Relaxed structures: F-43m BN(111)B on Cmc21 Al4CO4(110)

8 cells of BN(111)B on 1 of Al4CO4(110), with [10-1] along [1-10]; the film is strained by +2.6% and +0.4% in the plane and −0.1% along its normal. The learned potential PET-MAD placed the film on the substrate, for up to three pairs of terminations. DFT then relaxed up to 6 Å on each side of the interface, with the rest of the substrate held and the rest of the film rigid, and the same atoms of each slab alone.

The interface (Al32B72C8N72O32), relaxed in r2SCAN+rVV10:
216
Lattice="5.126 0 0 0 9.0732 0 0 0 51.2" pbc="T T F"
O 0.474 2.805 6.861
Al 4.39 1.924 7.684
Al 1.533 3.632 7.885
O 4.766 0.342 8.148
C 3.118 2.967 8.673
O 0.58 4.894 8.716
O 3.067 6.008 8.815
Al 3.996 4.625 9.29
Al 1.474 6.336 9.262
Al 4.904 9.049 9.824
Al 2.468 1.869 10.113
O 3.256 0.305 10.499
O 0.736 1.397 10.521
C 0.732 7.489 10.529
O 4.222 4.814 11.082
Al 2.175 8.342 11.498
O 2.462 2.725 11.689
Al 4.776 6.43 11.672
Al 0.98 1.893 12.271
O 3.298 7.243 12.264
Al 3.605 3.798 12.456
O 1.604 0.299 12.881
C 5.036 2.943 13.433
O 5.043 5.942 13.437
O 2.533 4.835 13.508
Al 3.314 6.432 13.853
Al 0.853 4.527 14.069
Al 1.713 9.064 14.649
Al 4.379 1.895 14.865
O 0.034 0.299 15.21
O 2.65 1.405 15.281
C 2.657 7.48 15.285
O 0.963 4.835 15.837
Al 4.091 8.337 16.252
Al 1.576 6.432 16.431
O 4.395 2.708 16.457
Al 2.912 1.895 17.039
O 0.093 7.245 17.013
Al 0.397 3.8 17.218
O 3.525 0.299 17.634
C 1.831 2.943 18.185
O 1.838 5.942 18.19
O 4.454 4.835 18.26
Al 0.11 6.432 18.606
Al 2.775 4.527 18.821
Al 3.635 9.064 19.401
Al 1.174 1.895 19.617
O 1.955 0.299 19.963
O 4.572 1.405 20.033
C 4.578 7.48 20.038
O 2.835 4.819 20.548
Al 3.476 6.409 21.147
Al 0.918 8.302 21.069
O 1.132 2.76 21.226
Al 4.787 1.889 21.771
O 2.1 7.277 21.866
Al 2.317 3.855 21.975
O 0.328 0.364 22.418
O 3.799 5.692 22.736
C 3.65 2.829 23.003
O 1.311 4.827 23.066
Al 4.752 4.41 23.451
Al 2.212 6.447 23.549
Al 0.13 9.053 24.159
Al 2.784 1.689 24.256
O 3.603 0.271 24.749
C 1.071 7.559 24.652
O 3.405 6.603 24.988
O 1.157 1.442 25.099
O 5.03 4.602 25.236
Al 5.011 6.505 25.567
Al 2.547 7.907 25.838
B 1.077 1.362 26.528
B 4.911 4.196 26.497
N 4.957 1.901 27.437
N 3.686 4.196 27.407
N 1.046 8.876 27.447
N 2.235 1.938 27.466
N 0.94 4.203 27.49
N 2.298 6.537 27.475
N 4.877 6.491 27.513
N 3.544 8.719 27.492
B 2.304 5.045 27.819
B 3.6 2.681 27.877
B 4.832 0.393 27.972
B 1.038 7.234 27.973
B 3.57 7.247 28.022
B 2.326 0.419 28.056
B 1.017 2.726 28.086
B 4.871 5.06 28.137
N 3.589 2.699 29.511
N 2.311 4.979 29.507
N 2.306 0.449 29.594
N 4.86 0.436 29.561
N 1.022 2.72 29.596
N 4.865 4.995 29.617
N 3.587 7.247 29.589
N 1.024 7.273 29.559
B 1.017 1.192 30.091
B 3.59 1.196 30.077
B 2.314 3.483 30.059
B 4.86 3.465 30.088
B 1.039 5.753 30.078
B 3.572 5.751 30.089
B 2.306 8.009 30.091
B 4.865 8.007 30.086
N 1.025 1.209 31.644
N 3.588 1.209 31.644
N 2.307 3.478 31.644
N 4.87 3.478 31.644
N 1.025 5.746 31.644
N 3.588 5.746 31.644
N 2.307 8.014 31.644
N 4.87 8.014 31.644
B 2.306 1.965 32.164
B 4.869 1.965 32.164
B 1.024 4.233 32.164
B 3.588 4.233 32.164
B 2.306 6.501 32.164
B 4.869 6.501 32.164
B 1.024 8.77 32.164
B 3.588 8.77 32.164
N 2.307 1.965 33.727
N 4.87 1.965 33.727
N 1.025 4.234 33.727
N 3.588 4.234 33.727
N 2.307 6.502 33.727
N 4.87 6.502 33.727
N 1.025 8.77 33.727
N 3.588 8.77 33.727
B 2.306 0.453 34.246
B 4.869 0.453 34.246
B 1.024 2.721 34.246
B 3.588 2.721 34.246
B 2.306 4.989 34.246
B 4.869 4.989 34.246
B 1.024 7.258 34.246
B 3.588 7.258 34.246
N 2.307 0.453 35.809
N 4.87 0.453 35.809
N 1.025 2.721 35.809
N 3.588 2.721 35.809
N 2.307 4.99 35.809
N 4.87 4.99 35.809
N 1.025 7.258 35.809
N 3.588 7.258 35.809
B 1.024 1.209 36.329
B 3.588 1.209 36.329
B 2.306 3.477 36.329
B 4.869 3.477 36.329
B 1.024 5.745 36.329
B 3.588 5.745 36.329
B 2.306 8.014 36.329
B 4.869 8.014 36.329
N 1.025 1.209 37.892
N 3.588 1.209 37.892
N 2.307 3.478 37.892
N 4.87 3.478 37.892
N 1.025 5.746 37.892
N 3.588 5.746 37.892
N 2.307 8.014 37.892
N 4.87 8.014 37.892
B 2.306 1.965 38.411
B 4.869 1.965 38.411
B 1.024 4.233 38.411
B 3.588 4.233 38.411
B 2.306 6.501 38.411
B 4.869 6.501 38.411
B 1.024 8.77 38.411
B 3.588 8.77 38.411
N 2.307 1.965 39.974
N 4.87 1.965 39.974
N 1.025 4.234 39.974
N 3.588 4.234 39.974
N 2.307 6.502 39.974
N 4.87 6.502 39.974
N 1.025 8.77 39.974
N 3.588 8.77 39.974
B 2.306 0.453 40.494
B 4.869 0.453 40.494
B 1.024 2.721 40.494
B 3.588 2.721 40.494
B 2.306 4.989 40.494
B 4.869 4.989 40.494
B 1.024 7.258 40.494
B 3.588 7.258 40.494
N 4.87 0.459 42.036
N 2.307 4.996 42.036
N 2.307 0.456 42.065
N 1.026 2.726 42.067
N 3.588 2.727 42.067
N 4.87 4.992 42.065
N 1.025 7.263 42.067
N 3.589 7.262 42.067
B 4.87 3.486 42.511
B 2.307 8.022 42.511
B 1.034 1.221 42.597
B 3.579 1.221 42.597
B 2.306 3.473 42.599
B 1.016 5.758 42.597
B 3.597 5.757 42.597
B 4.869 8.009 42.599
N 0.976 1.188 44.165
N 3.639 1.189 44.159
N 4.87 3.494 44.199
N 2.306 3.571 44.163
N 1.076 5.726 44.159
N 3.539 5.724 44.165
N 2.307 8.031 44.199
N 4.869 8.108 44.163
B 4.87 1.91 44.343
B 1.079 4.294 44.34
B 3.533 4.292 44.339
B 2.307 6.446 44.343
B 0.97 8.828 44.339
B 3.642 8.83 44.34

The interface (Al32B72C8N72O32), relaxed in r2SCAN+rVV10:
216
Lattice="5.126 0 0 0 9.0732 0 0 0 53.76" pbc="T T F"
O 0.474 2.805 7.307
Al 4.39 1.924 8.131
Al 1.533 3.632 8.331
O 4.766 0.342 8.595
C 3.118 2.967 9.119
O 0.58 4.894 9.162
O 3.067 6.008 9.262
Al 3.996 4.625 9.736
Al 1.474 6.336 9.708
Al 4.904 9.049 10.271
Al 2.468 1.869 10.56
O 3.256 0.305 10.945
O 0.736 1.397 10.967
C 0.732 7.489 10.975
O 4.222 4.814 11.529
Al 2.175 8.342 11.945
O 2.462 2.725 12.135
Al 4.776 6.43 12.118
Al 0.98 1.893 12.718
O 3.298 7.243 12.711
Al 3.605 3.798 12.902
O 1.604 0.299 13.328
C 5.036 2.943 13.879
O 5.043 5.942 13.883
O 2.533 4.835 13.954
Al 3.314 6.432 14.3
Al 0.853 4.527 14.515
Al 1.713 9.064 15.095
Al 4.379 1.895 15.311
O 0.034 0.299 15.657
O 2.65 1.405 15.727
C 2.657 7.48 15.731
O 0.963 4.835 16.283
Al 4.091 8.337 16.699
O 4.395 2.708 16.904
Al 1.576 6.432 16.878
Al 2.912 1.895 17.485
O 0.093 7.245 17.459
Al 0.397 3.8 17.664
O 3.525 0.299 18.08
C 1.831 2.943 18.631
O 1.838 5.942 18.636
O 4.454 4.835 18.706
Al 0.11 6.432 19.052
Al 2.775 4.527 19.268
Al 3.635 9.064 19.848
Al 1.174 1.895 20.063
O 1.955 0.299 20.409
O 4.572 1.405 20.479
C 4.578 7.48 20.484
O 2.891 4.819 21.028
Al 0.885 8.331 21.457
Al 3.485 6.431 21.621
O 1.206 2.691 21.669
Al 4.848 1.886 22.246
O 2.019 7.264 22.233
Al 2.328 3.805 22.424
O 0.309 0.288 22.861
O 3.765 5.926 23.334
C 3.771 2.941 23.417
O 1.264 4.839 23.423
Al 2.064 6.413 23.829
Al 4.719 4.564 24.047
Al 0.505 8.99 24.617
Al 3.188 1.793 24.767
O 4.054 0.329 25.324
O 1.696 1.093 25.311
C 1.413 7.419 25.304
O 4.775 4.909 25.709
Al 2.597 8.695 26.16
Al 0.461 6.198 26.463
N 1.568 6.274 28.149
N 4.215 6.322 28.128
N 2.867 8.582 28.09
N 1.598 1.756 28.188
N 4.16 1.761 28.161
N 0.329 4.017 28.232
O 0.32 8.563 28.198
B 0.317 1.044 28.562
B 2.88 1.052 28.63
B 1.602 7.831 28.631
B 4.16 7.835 28.611
B 1.345 3.075 28.701
B 4.428 3.078 28.686
B 0.323 5.488 28.746
B 2.901 5.888 28.654
N 0.321 0.988 30.223
N 2.888 0.991 30.232
N 1.635 3.276 30.208
N 4.143 3.274 30.202
N 2.892 5.522 30.154
N 1.603 7.811 30.207
N 4.163 7.819 30.205
N 0.32 5.543 30.266
B 1.605 0.254 30.728
B 4.167 0.253 30.729
B 0.322 2.477 30.741
B 2.888 2.491 30.723
B 1.601 4.782 30.721
B 4.172 4.78 30.723
B 0.319 7.058 30.735
B 2.888 7.087 30.729
N 1.605 0.237 32.292
N 4.168 0.237 32.292
N 0.323 2.505 32.292
N 2.886 2.505 32.292
N 1.605 4.774 32.292
N 4.168 4.774 32.292
N 0.323 7.042 32.292
N 2.886 7.042 32.292
B 1.604 1.75 32.812
B 4.167 1.75 32.812
B 0.323 4.018 32.812
B 2.886 4.018 32.812
B 1.604 6.286 32.812
B 4.167 6.286 32.812
B 0.323 8.555 32.812
B 2.886 8.555 32.812
N 1.605 1.749 34.374
N 4.168 1.749 34.374
N 0.323 4.017 34.374
N 2.886 4.017 34.374
N 1.605 6.286 34.374
N 4.168 6.286 34.374
N 0.323 8.554 34.374
N 2.886 8.554 34.374
B 0.323 0.994 34.894
B 2.886 0.994 34.894
B 1.604 3.262 34.894
B 4.167 3.262 34.894
B 0.323 5.53 34.894
B 2.886 5.53 34.894
B 1.604 7.798 34.894
B 4.167 7.798 34.894
N 0.323 0.993 36.457
N 2.886 0.993 36.457
N 1.605 3.261 36.457
N 4.168 3.261 36.457
N 0.323 5.53 36.457
N 2.886 5.53 36.457
N 1.605 7.798 36.457
N 4.168 7.798 36.457
B 1.604 0.237 36.976
B 4.167 0.237 36.976
B 0.323 2.506 36.976
B 2.886 2.506 36.976
B 1.604 4.774 36.976
B 4.167 4.774 36.976
B 0.323 7.042 36.976
B 2.886 7.042 36.976
N 1.605 0.237 38.539
N 4.168 0.237 38.539
N 0.323 2.505 38.539
N 2.886 2.505 38.539
N 1.605 4.774 38.539
N 4.168 4.774 38.539
N 0.323 7.042 38.539
N 2.886 7.042 38.539
B 1.604 1.75 39.059
B 4.167 1.75 39.059
B 0.323 4.018 39.059
B 2.886 4.018 39.059
B 1.604 6.286 39.059
B 4.167 6.286 39.059
B 0.323 8.555 39.059
B 2.886 8.555 39.059
N 1.605 1.749 40.621
N 4.168 1.749 40.621
N 0.323 4.017 40.621
N 2.886 4.017 40.621
N 1.605 6.286 40.621
N 4.168 6.286 40.621
N 0.323 8.554 40.621
N 2.886 8.554 40.621
B 0.323 0.994 41.141
B 2.886 0.994 41.141
B 1.604 3.262 41.141
B 4.167 3.262 41.141
B 0.323 5.53 41.141
B 2.886 5.53 41.141
B 1.604 7.798 41.141
B 4.167 7.798 41.141
N 0.326 0.956 42.697
N 1.619 3.262 42.693
N 4.153 3.26 42.697
N 2.889 5.493 42.697
N 1.59 7.796 42.697
N 4.182 7.799 42.693
N 2.884 0.985 42.782
N 0.321 5.521 42.782
B 0.324 2.488 43.082
B 2.887 7.024 43.082
B 1.608 0.22 43.254
B 4.166 0.225 43.255
B 2.885 2.495 43.254
B 1.603 4.761 43.255
B 4.171 4.756 43.254
B 0.322 7.032 43.254
N 0.319 2.489 44.485
N 2.883 7.025 44.485
N 1.587 0.21 45.001
N 4.185 0.209 45.003
N 2.881 2.533 45.009
N 1.622 4.746 45.003
N 4.15 4.747 45.001
N 0.318 7.069 45.009
B 2.887 4.01 45.143
B 0.324 8.547 45.143
B 1.394 1.87 45.403
B 4.368 1.872 45.404
B 0.319 3.754 45.395
B 1.805 6.409 45.404
B 3.957 6.407 45.403
B 2.882 8.29 45.395
N 0.325 2.498 46.483
N 2.888 7.035 46.483
